Relaxed structures from a DFT study of the (31-41) twin boundary in hcp Re

They can include metastable forms and reference structures, such as a clean host or a free molecule. Learned potentials proposed many of the starting structures, and made any amorphous part.

One form of the boundary (Re76), relaxed in r2SCAN:
76
Lattice="5.2457 0 0 -0.1695 8.552 0 0 0 25.3782" pbc="T T T"
Re 3.769 0.392 0
Re 4.031 5.15 0.6
Re -0.035 2.682 0.698
Re 0.307 7.355 1.226
Re 1.497 4.88 1.268
Re 1.858 1.123 1.879
Re 2.835 7.19 2.04
Re 4.525 0.796 2.485
Re 3.377 3.292 2.661
Re 4.823 5.626 3.149
Re 0.756 3.224 3.31
Re 2.219 5.396 3.814
Re 0.933 7.872 3.934
Re 2.272 1.442 4.639
Re 4.71 1.614 4.783
Re 3.703 7.468 4.854
Re 3.965 4.499 5.494
Re 0.82 5.907 5.862
Re 1.187 3.16 6.178
Re 0.492 0.144 6.613
Re 4.054 2.509 7.037
Re 2.929 0.342 7.347
Re 3.902 6.591 7.347
Re 2.5 4.456 7.982
Re 1.283 6.825 8.258
Re 1.07 2.057 8.635
Re 5.149 4.531 8.71
Re 4.618 8.412 9.289
Re 3.596 2.321 9.529
Re 3.244 6.108 10.021
Re 2.226 0.052 10.084
Re 1.708 3.902 10.608
Re 0.555 6.356 10.75
Re 0.306 1.617 11.269
Re 4.385 4.113 11.401
Re 3.943 7.92 11.949
Re 2.901 1.849 12.067
Re 2.435 5.684 12.619
Re 1.307 8.16 12.689
Re 1.045 3.401 13.289
Re 5.111 5.87 13.387
Re 4.769 1.197 13.915
Re 3.579 3.672 13.957
Re 3.218 7.429 14.568
Re 2.241 1.362 14.729
Re 0.551 7.756 15.174
Re 1.699 5.26 15.35
Re 0.253 2.926 15.838
Re 4.32 5.328 15.999
Re 2.857 3.156 16.503
Re 4.143 0.68 16.623
Re 2.804 7.11 17.328
Re 1.373 1.083 17.543
Re 0.366 6.938 17.472
Re 1.111 4.053 18.183
Re 4.257 2.645 18.551
Re 3.889 5.392 18.867
Re 4.585 8.408 19.302
Re 1.022 6.043 19.726
Re 1.174 1.961 20.036
Re 2.147 8.21 20.036
Re 2.576 4.096 20.671
Re 3.793 1.727 20.947
Re 4.006 6.495 21.325
Re -0.072 4.021 21.399
Re 0.458 0.14 21.978
Re 1.48 6.231 22.218
Re 1.832 2.444 22.71
Re 2.851 8.5 22.773
Re 3.369 4.65 23.297
Re 4.521 2.196 23.439
Re 4.77 6.935 23.958
Re 0.691 4.439 24.09
Re 1.133 0.632 24.638
Re 2.175 6.703 24.757
Re 2.641 2.868 25.308

One form of the boundary (Re76), relaxed in r2SCAN:
76
Lattice="5.2457 0 0 -0.1695 8.552 0 0 0 25.3291" pbc="T T T"
Re 3.186 0.194 0.038
Re 3.386 4.953 0.636
Re 4.573 2.492 0.763
Re 4.931 7.195 1.273
Re 0.865 4.643 1.381
Re 1.305 0.983 1.725
Re 2.1 7.053 2.252
Re 4.057 0.579 2.574
Re 2.785 3.048 2.733
Re 4.138 5.446 3.085
Re 0.127 2.97 3.499
Re 1.612 5.072 3.932
Re 1.697 0.796 4.16
Re 0.042 7.246 4.592
Re 4.223 1.17 5.006
Re 2.701 7.324 5.359
Re 3.973 4.855 5.517
Re 2.185 2.777 5.84
Re 1.22 5.259 6.367
Re 0.95 0.367 6.71
Re 5.016 2.919 6.818
Re 4.489 6.768 7.329
Re 3.471 0.677 7.455
Re 3.102 4.47 8.053
Re 1.956 7.004 8.156
Re 1.643 2.24 8.622
Re 0.416 4.728 8.832
Re 0.01 8.55 9.307
Re 4.268 2.461 9.463
Re 3.808 6.292 9.99
Re 2.792 0.25 10.105
Re 2.369 4.026 10.651
Re 1.184 6.536 10.766
Re 0.893 1.815 11.293
Re 4.982 4.278 11.449
Re 4.575 8.1 11.924
Re 3.518 2.036 12.134
Re 3.036 5.824 12.6
Re 1.89 8.358 12.703
Re 1.69 3.599 13.301
Re 0.503 6.06 13.427
Re 0.145 1.357 13.938
Re 4.211 3.909 14.046
Re 3.771 7.569 14.389
Re 2.976 1.499 14.916
Re 1.019 7.973 15.239
Re 2.291 5.504 15.397
Re 0.938 3.106 15.75
Re 4.949 5.582 16.164
Re 3.464 3.48 16.596
Re 3.38 7.756 16.824
Re 5.034 1.306 17.257
Re 0.853 7.382 17.671
Re 2.376 1.228 18.023
Re 1.104 3.697 18.182
Re 2.891 5.775 18.504
Re 3.856 3.293 19.031
Re 4.126 8.185 19.375
Re 0.06 5.633 19.483
Re 0.588 1.784 19.993
Re 1.606 7.875 20.12
Re 1.974 4.082 20.718
Re 3.121 1.548 20.821
Re 3.433 6.312 21.286
Re 4.66 3.824 21.496
Re 5.066 0.002 21.971
Re 0.808 6.091 22.128
Re 1.268 2.26 22.655
Re 2.284 8.302 22.769
Re 2.707 4.526 23.316
Re 3.893 2.016 23.43
Re 4.184 6.737 23.958
Re 0.095 4.274 24.114
Re 0.501 0.452 24.589
Re 1.558 6.516 24.799
Re 2.04 2.728 25.264

One form of the boundary (Re76), relaxed in r2SCAN:
76
Lattice="5.2457 0 0 -0.1695 8.552 0 0 0 25.326" pbc="T T T"
Re 3.892 2.26 0.253
Re 4.908 8.301 0.367
Re 0.085 4.526 0.914
Re 1.27 2.015 1.028
Re 1.56 6.737 1.556
Re 2.719 4.274 1.712
Re 3.125 0.452 2.187
Re 4.181 6.516 2.397
Re 4.663 2.728 2.862
Re 0.565 0.193 2.965
Re 0.763 4.953 3.563
Re 1.95 2.492 3.69
Re 2.31 7.195 4.201
Re 3.489 4.643 4.308
Re 3.928 0.984 4.651
Re 4.724 7.053 5.179
Re 1.435 0.579 5.501
Re 0.163 3.047 5.66
Re 1.515 5.444 6.011
Re 2.75 2.971 6.427
Re 4.235 5.072 6.858
Re 4.317 0.796 7.086
Re 2.664 7.246 7.517
Re 1.598 1.17 7.933
Re 0.077 7.325 8.284
Re 1.349 4.855 8.443
Re 4.808 2.778 8.764
Re 3.842 5.261 9.293
Re 3.573 0.368 9.635
Re 2.393 2.92 9.743
Re 1.865 6.769 10.254
Re 0.847 0.678 10.381
Re 0.479 4.47 10.979
Re 4.577 7.005 11.082
Re 4.264 2.241 11.547
Re 3.038 4.729 11.757
Re 2.633 8.551 12.232
Re 1.644 2.462 12.388
Re 1.184 6.292 12.916
Re 0.168 0.251 13.03
Re 4.991 4.026 13.577
Re 3.806 6.537 13.691
Re 3.516 1.815 14.219
Re 2.358 4.278 14.375
Re 1.952 8.1 14.85
Re 0.895 2.036 15.06
Re 0.413 5.824 15.525
Re 4.511 8.359 15.628
Re 4.313 3.599 16.226
Re 3.126 6.06 16.353
Re 2.766 1.357 16.864
Re 1.587 3.909 16.971
Re 1.148 7.568 17.314
Re 0.352 1.499 17.842
Re 3.641 7.973 18.164
Re 4.914 5.505 18.323
Re 3.561 3.107 18.674
Re 2.326 5.581 19.09
Re 0.841 3.48 19.521
Re 0.759 7.756 19.749
Re 2.412 1.306 20.18
Re 3.479 7.382 20.596
Re 4.999 1.227 20.947
Re 3.727 3.697 21.106
Re 0.268 5.774 21.427
Re 1.234 3.291 21.956
Re 1.503 8.184 22.298
Re 2.683 5.632 22.406
Re 3.212 1.783 22.917
Re 4.229 7.874 23.044
Re 4.597 4.082 23.642
Re 0.499 1.547 23.745
Re 0.812 6.311 24.21
Re 2.038 3.823 24.42
Re 2.443 0.001 24.895
Re 3.432 6.09 25.051

One form of the boundary (Re148), relaxed in r2SCAN:
148
Lattice="10.4913 0 0 -0.1695 8.552 0 0 0 24.7627" pbc="T T T"
Re 3.025 1.976 0.202
Re 8.288 1.929 0.332
Re 4.082 8.023 0.322
Re 9.311 7.996 0.348
Re 4.513 4.2 0.836
Re 9.775 4.205 0.94
Re 0.399 1.723 0.961
Re 5.672 1.705 1.033
Re 0.63 6.445 1.512
Re 1.869 3.99 1.619
Re 5.939 6.473 1.575
Re 7.112 3.963 1.677
Re 2.359 0.133 2.135
Re 7.592 0.119 2.233
Re 3.353 6.206 2.203
Re 8.566 6.207 2.307
Re 3.772 2.438 2.835
Re 9.01 2.482 2.943
Re 10.115 -0.001 3.01
Re 4.748 8.499 2.987
Re 1.232 2.102 3.492
Re 5.218 4.643 3.466
Re -0.007 4.565 3.65
Re 6.461 2.142 3.668
Re 1.429 6.946 3.944
Re 2.601 4.484 4.237
Re 6.621 6.958 4.231
Re 7.691 4.559 4.344
Re 3.067 0.619 4.815
Re 3.96 6.691 4.833
Re 9.282 6.672 4.818
Re 8.267 0.551 4.908
Re 4.648 2.743 5.403
Re 0.635 0.179 5.634
Re 5.641 0.396 5.787
Re 1.109 2.993 5.81
Re 7.201 2.901 6.245
Re 5.518 5.169 6.223
Re 1.011 5.883 6.216
Re 9.426 4.355 6.441
Re 3.174 4.149 6.884
Re 9.661 1.731 6.965
Re 8.939 7.372 7.202
Re 3.501 7.457 7.209
Re 2.77 1.496 7.364
Re 7.423 0.85 7.665
Re 7.346 5.226 8.046
Re 5.959 7.403 8.112
Re 0.859 7.963 8.095
Re 5.598 3.032 8.37
Re 2.028 5.558 8.512
Re 0.675 3.122 8.601
Re 9.949 5.528 8.802
Re 4.626 5.413 8.882
Re 4.451 0.716 9.245
Re 8.474 3.186 9.236
Re 9.674 0.743 9.382
Re 3.187 3.221 9.502
Re 7.983 7.073 9.936
Re 6.921 1.015 10.138
Re 1.744 1.081 10.064
Re 2.795 7.223 10.135
Re 6.573 4.727 10.546
Re 1.287 4.801 10.832
Re 5.44 7.228 10.774
Re 0.19 7.278 10.75
Re 10.319 2.569 11.233
Re 5.09 2.565 11.262
Re 9.103 5.047 11.332
Re 3.88 5.061 11.455
Re 8.902 0.29 11.937
Re 3.669 0.33 11.993
Re 7.773 2.768 12.023
Re 2.496 2.758 12.11
Re 7.297 6.576 12.584
Re 6.24 0.529 12.703
Re 1.011 0.556 12.729
Re 2.034 6.623 12.713
Re 5.809 4.352 13.218
Re 0.547 4.347 13.321
Re 9.923 6.829 13.342
Re 4.649 6.847 13.415
Re 9.692 2.107 13.893
Re 4.383 2.079 13.956
Re 8.452 4.562 14.001
Re 3.21 4.589 14.059
Re 7.963 8.419 14.516
Re 6.969 2.346 14.584
Re 2.73 8.433 14.615
Re 1.756 2.345 14.689
Re 6.55 6.114 15.216
Re 1.312 6.07 15.324
Re 0.376 0.001 15.391
Re 5.574 0.053 15.368
Re 5.104 3.909 15.847
Re 9.09 6.45 15.873
Re 10.329 3.987 16.031
Re 3.861 6.41 16.049
Re 8.893 1.606 16.326
Re 3.701 1.594 16.612
Re 7.721 4.068 16.618
Re 2.631 3.993 16.725
Re 1.04 1.88 17.199
Re 6.362 1.861 17.214
Re 7.255 7.933 17.197
Re 2.055 8.001 17.289
Re 5.674 5.808 17.785
Re 9.687 8.373 18.015
Re 9.213 5.559 18.191
Re 4.681 8.156 18.168
Re 9.311 2.669 18.598
Re 4.804 3.383 18.604
Re 3.121 5.651 18.626
Re 0.896 4.197 18.822
Re 7.148 4.403 19.265
Re 0.661 6.821 19.346
Re 6.821 1.095 19.59
Re 1.383 1.18 19.584
Re 7.552 7.056 19.745
Re 2.899 7.702 20.047
Re 2.976 3.326 20.427
Re 9.463 0.589 20.476
Re 4.363 1.149 20.493
Re 4.724 5.52 20.751
Re 8.293 2.994 20.894
Re 9.647 5.43 20.982
Re 0.373 3.024 21.183
Re 5.696 3.139 21.264
Re 1.848 5.366 21.618
Re 5.871 7.836 21.627
Re 0.648 7.809 21.764
Re 7.135 5.331 21.883
Re 2.339 1.479 22.318
Re 8.578 7.471 22.446
Re 7.526 1.329 22.516
Re 3.401 7.537 22.519
Re 3.749 3.825 22.927
Re 10.132 1.274 23.132
Re 4.882 1.324 23.156
Re 9.035 3.751 23.214
Re 0.003 5.983 23.615
Re 5.232 5.987 23.644
Re 1.218 3.505 23.713
Re 6.442 3.491 23.836
Re 1.42 8.262 24.319
Re 2.549 5.784 24.404
Re 6.653 8.222 24.374
Re 7.826 5.794 24.492

One form of the boundary (Re150), relaxed in r2SCAN:
150
Lattice="5.4151 -8.552 0 5.0762 8.552 0 0 0 25.11" pbc="T T T"
Re 5.281 -7.15 0.148
Re 4.159 -4.687 0.087
Re 5.113 1.388 0.131
Re 5.575 -2.42 0.723
Re 5.375 6.112 0.683
Re 6.763 -4.904 0.8
Re 6.586 3.635 0.811
Re 1.83 -0.171 1.342
Re 7.059 -0.173 1.383
Re 2.967 -2.673 1.487
Re 8.216 -2.664 1.484
Re 3.221 2.082 1.986
Re 8.442 2.075 2.005
Re 4.386 -0.383 2.131
Re 9.625 -0.374 2.165
Re 4.716 4.32 2.649
Re 6.091 -6.727 2.733
Re 4.889 -4.226 2.669
Re 5.884 1.842 2.743
Re 6.079 6.591 3.205
Re 6.3 -1.952 3.316
Re 7.456 -4.435 3.473
Re 7.272 4.144 3.472
Re 2.587 0.261 4.048
Re 3.754 -2.227 4.107
Re 8.977 -2.233 4.092
Re 7.8 0.24 4.064
Re 4.132 -6.024 4.454
Re 3.919 2.595 4.539
Re 5.18 0.146 4.723
Re 5.333 -8.401 4.814
Re 6.762 -6.256 5.371
Re 5.593 -3.958 5.377
Re 6.556 2.337 5.39
Re 5.367 4.631 5.411
Re 1.54 -1.802 5.653
Re 6.789 -1.859 5.867
Re 3.174 -4.145 6.107
Re 2.921 4.554 6.315
Re 3.981 -1.193 6.571
Re 9.079 -1.166 6.586
Re 3.554 1.482 6.823
Re 8.763 1.644 6.829
Re 1.443 0.151 7.226
Re 6.654 0.249 7.163
Re 6.594 -5.373 7.831
Re 2.161 -2.655 7.907
Re 6.44 3.234 7.869
Re 5.292 -2.88 8.034
Re 4.757 5.675 8.048
Re 3.88 -4.905 8.722
Re 5.112 -7.43 8.827
Re 3.717 3.473 8.765
Re 4.975 1.108 8.891
Re 8.615 -1.019 9.228
Re 3.506 -1.071 9.347
Re 2.331 1.305 9.525
Re 7.561 1.395 9.487
Re 7.282 -3.457 9.809
Re 0.859 -1.019 9.981
Re 6.123 -0.969 9.988
Re 7.144 5.056 10.188
Re 5.786 -5.624 10.603
Re 5.589 2.943 10.651
Re 4.402 5.421 10.72
Re 4.653 -3.168 10.758
Re 9.482 0.583 11.338
Re 4.208 0.645 11.393
Re 3.032 3.116 11.403
Re 8.319 3.068 11.421
Re 2.713 -1.589 11.934
Re 7.958 -1.628 11.896
Re 1.531 0.865 12.044
Re 6.802 0.866 12.04
Re 6.545 -3.868 12.536
Re 6.332 4.687 12.642
Re 5.379 -1.388 12.686
Re 5.21 7.15 12.703
Re 5.116 -6.112 13.238
Re 4.916 2.42 13.278
Re 3.905 -3.635 13.366
Re 3.728 4.904 13.355
Re 3.433 0.173 13.938
Re 8.661 0.171 13.897
Re 2.275 2.664 14.039
Re 7.524 2.673 14.042
Re 7.271 -2.082 14.541
Re 2.049 -2.075 14.56
Re 0.867 0.374 14.72
Re 6.105 0.383 14.686
Re 5.776 -4.32 15.204
Re 5.602 4.226 15.224
Re 4.607 -1.842 15.298
Re 4.4 6.727 15.288
Re 4.413 -6.591 15.76
Re 4.191 1.952 15.871
Re 3.219 -4.144 16.027
Re 3.036 4.435 16.028
Re 7.904 -0.261 16.603
Re 2.692 -0.24 16.619
Re 1.515 2.233 16.647
Re 6.737 2.227 16.662
Re 6.359 6.024 17.009
Re 6.572 -2.595 17.094
Re 5.312 -0.146 17.278
Re 5.159 8.401 17.369
Re 3.935 -2.337 17.945
Re 4.899 3.958 17.932
Re 3.73 6.256 17.926
Re 5.124 -4.631 17.966
Re 8.951 1.802 18.208
Re 3.703 1.859 18.422
Re 7.317 4.145 18.662
Re 7.571 -4.554 18.87
Re 1.412 1.166 19.141
Re 6.511 1.193 19.126
Re 1.728 -1.644 19.384
Re 6.937 -1.482 19.378
Re 3.837 -0.249 19.718
Re 9.048 -0.151 19.781
Re 4.052 -3.234 20.424
Re 3.897 5.373 20.386
Re 8.33 2.655 20.462
Re 5.734 -5.675 20.603
Re 5.199 2.88 20.589
Re 6.775 -3.473 21.32
Re 6.611 4.905 21.277
Re 5.516 -1.108 21.446
Re 5.38 7.43 21.382
Re 1.876 1.019 21.783
Re 6.985 1.071 21.902
Re 2.93 -1.395 22.042
Re 8.16 -1.305 22.08
Re 3.21 3.457 22.364
Re 4.369 0.969 22.543
Re 9.632 1.019 22.536
Re 3.348 -5.056 22.743
Re 4.902 -2.943 23.206
Re 4.706 5.624 23.158
Re 6.09 -5.421 23.275
Re 5.839 3.168 23.313
Re 1.009 -0.583 23.893
Re 6.284 -0.645 23.948
Re 2.172 -3.068 23.976
Re 7.46 -3.116 23.958
Re 2.533 1.628 24.451
Re 7.778 1.589 24.489
Re 3.689 -0.866 24.595
Re 8.96 -0.865 24.599
Re 3.946 3.868 25.091

The cleaved cell (Re76), relaxed in r2SCAN:
76
Lattice="5.2457 0 0 -0.1695 8.552 0 0 0 38.3782" pbc="T T F"
Re 0.386 0.331 7.094
Re 4.144 2.556 7.198
Re 2.945 0.437 7.676
Re 3.846 6.624 7.665
Re 2.545 4.348 8.234
Re 1.254 6.798 8.293
Re 0.95 2.145 8.734
Re 5.113 4.63 8.917
Re 4.653 8.389 9.538
Re 3.669 2.287 9.662
Re 3.201 6.149 10.173
Re 2.197 0.056 10.256
Re 1.774 3.88 10.806
Re 0.563 6.361 10.919
Re 0.304 1.643 11.474
Re 4.376 4.125 11.565
Re 3.928 7.924 12.162
Re 2.909 1.85 12.263
Re 2.427 5.68 12.805
Re 1.287 8.16 12.874
Re 1.02 3.411 13.479
Re 5.102 5.875 13.571
Re 4.766 1.191 14.11
Re 3.565 3.676 14.137
Re 3.197 7.435 14.753
Re 2.228 1.363 14.916
Re 0.54 7.754 15.36
Re 1.688 5.257 15.535
Re 0.24 2.928 16.022
Re 4.308 5.333 16.181
Re 2.849 3.156 16.684
Re 4.136 0.679 16.81
Re 2.794 7.11 17.513
Re 1.368 1.085 17.724
Re 0.355 6.934 17.658
Re 1.114 4.057 18.37
Re 4.254 2.661 18.732
Re 3.887 5.404 19.059
Re 4.583 8.414 19.485
Re 1.026 6.051 19.914
Re 1.174 1.965 20.218
Re 2.149 8.218 20.226
Re 2.574 4.102 20.853
Re 3.801 1.737 21.131
Re 4.006 6.502 21.511
Re -0.072 4.029 21.583
Re 0.459 0.148 22.164
Re 1.476 6.241 22.416
Re 1.832 2.451 22.887
Re 2.86 8.502 22.955
Re 3.385 4.651 23.472
Re 4.513 2.206 23.624
Re 4.754 6.96 24.149
Re 0.701 4.448 24.271
Re 1.175 0.619 24.811
Re 2.154 6.71 24.953
Re 2.607 2.887 25.471
Re 3.782 0.398 25.59
Re 4.077 5.134 26.104
Re -0.02 2.669 26.228
Re 0.288 7.4 26.809
Re 1.472 4.91 26.91
Re 1.89 1.09 27.455
Re 2.922 7.165 27.583
Re 3.356 3.336 28.123
Re 4.525 0.873 28.211
Re 4.829 5.565 28.707
Re 0.734 3.111 28.839
Re 1.026 7.907 29.461
Re 2.106 5.424 29.65
Re 2.578 1.524 30.085
Re 3.694 7.63 30.142
Re 5.175 1.347 30.717
Re 4.097 3.707 30.699
Re 0.044 5.831 31.173
Re 1.54 3.61 31.284

The cleaved cell (Re76), relaxed in r2SCAN:
76
Lattice="5.2457 0 0 -0.1695 8.552 0 0 0 38.3782" pbc="T T F"
Re 3.248 4.941 6.808
Re 1.751 2.571 7.363
Re 0.603 4.876 7.39
Re 0.242 0.378 7.998
Re 4.325 2.827 8.026
Re 3.927 6.575 8.456
Re 2.94 0.555 8.629
Re 2.483 4.34 9.226
Re 1.319 6.894 9.163
Re 1.027 2.12 9.843
Re 5.116 4.602 9.945
Re 4.694 8.41 10.494
Re 3.648 2.331 10.604
Re 3.208 6.162 11.139
Re 2.202 0.084 11.237
Re 1.765 3.897 11.832
Re 0.582 6.401 11.866
Re 0.29 1.653 12.468
Re 4.355 4.152 12.567
Re 3.949 7.919 13.134
Re 2.92 1.858 13.224
Re 2.434 5.712 13.789
Re 1.276 8.189 13.84
Re 1.041 3.422 14.47
Re 5.115 5.887 14.547
Re 4.765 1.206 15.092
Re 3.572 3.689 15.114
Re 3.212 7.443 15.725
Re 2.226 1.38 15.891
Re 0.551 7.769 16.339
Re 1.689 5.27 16.519
Re 0.253 2.937 17.009
Re 4.305 5.357 17.148
Re 2.861 3.172 17.663
Re 4.137 0.687 17.786
Re 2.796 7.117 18.491
Re 0.356 6.94 18.635
Re 1.368 1.092 18.702
Re 1.122 4.047 19.362
Re 4.248 2.657 19.717
Re 3.884 5.399 20.035
Re 4.582 8.414 20.465
Re 1.022 6.048 20.891
Re 1.164 1.965 21.205
Re 2.144 8.214 21.203
Re 2.572 4.097 21.839
Re 3.79 1.729 22.114
Re 3.998 6.499 22.488
Re -0.076 4.024 22.561
Re 0.451 0.148 23.147
Re 1.469 6.234 23.385
Re 1.827 2.449 23.874
Re 2.857 8.5 23.931
Re 3.356 4.653 24.461
Re 4.511 2.208 24.608
Re 4.761 6.942 25.122
Re 0.686 4.44 25.245
Re 1.152 0.637 25.787
Re 2.167 6.7 25.913
Re 2.617 2.907 26.489
Re 3.783 0.406 26.554
Re 4.055 5.145 27.123
Re -0.006 2.664 27.235
Re 0.272 7.372 27.758
Re 1.472 4.91 27.876
Re 1.891 1.111 28.425
Re 2.874 7.177 28.533
Re 4.514 0.835 29.149
Re 3.346 3.39 29.197
Re 4.809 5.604 29.738
Re 0.692 3.079 29.917
Re 0.941 7.877 30.344
Re 2.108 5.423 30.377
Re 2.646 1.38 30.983
Re 3.606 7.624 31.003
Re 0.053 1.435 31.57
